Relaxed point defects in Co2Fe5Pd5 (P4/mmm)

Each is one defect in a periodic cell, named by the atoms that it adds and removes. Nearby atoms may have rearranged, and its site needn't be the most stable one. Unless it was free, the lattice is the bulk crystal's, which may come from another functional.

One interstitial H atom (Co8Fe20HPd20, net moment 83.6 μB), relaxed in r2SCAN with the lattice free:
49
Lattice="7.8336 0 0 -3.9168 -3.9168 10.3807 -15.6672 -15.6672 20.7614" pbc="T T T"
Pd 0.01 -1.95 3.256
Pd 3.931 -1.95 3.256
Fe -3.885 -3.889 5.179
Fe -0.007 -3.889 5.179
Pd -1.946 -3.906 7.143
Pd 1.971 -3.891 7.137
Fe -1.946 -5.867 8.908
Fe -3.898 -3.901 8.921
Fe 0.006 -3.901 8.921
Fe -5.863 -5.867 8.95
Co -5.863 -7.828 10.397
Co -1.946 -7.826 10.398
Co -3.902 -5.867 10.397
Co 0.01 -5.867 10.397
Fe -7.82 -7.823 11.87
Fe -3.906 -7.823 11.87
Fe -5.863 -5.867 11.878
Fe -1.946 -5.867 11.875
Pd -7.814 -9.783 13.624
Pd -3.911 -9.783 13.624
Pd -5.863 -7.823 13.637
Pd -1.946 -7.818 13.624
Pd -9.78 -9.783 15.525
Pd -5.863 -9.783 15.574
H -9.78 -9.783 17.318
Pd -9.78 -11.759 17.517
Pd -5.863 -11.744 17.524
Pd -7.804 -9.783 17.517
Pd -3.922 -9.783 17.517
Fe -13.696 -13.7 19.288
Fe -9.78 -13.7 19.289
Fe -11.745 -11.749 19.302
Fe -7.814 -11.749 19.302
Co -13.696 -15.657 20.778
Co -9.78 -15.656 20.778
Co -11.739 -13.7 20.778
Co -7.82 -13.7 20.778
Fe -15.656 -15.66 22.25
Fe -11.736 -15.66 22.25
Fe -13.696 -13.7 22.259
Fe -9.78 -13.7 22.255
Pd -13.696 -15.665 24.005
Pd -9.78 -15.661 24.017
Fe -15.674 -15.678 25.94
Fe -11.719 -15.678 25.94
Pd -17.613 -17.617 25.965
Pd -13.696 -17.617 25.955
Pd -15.657 -17.617 27.905
Pd -11.736 -17.617 27.905
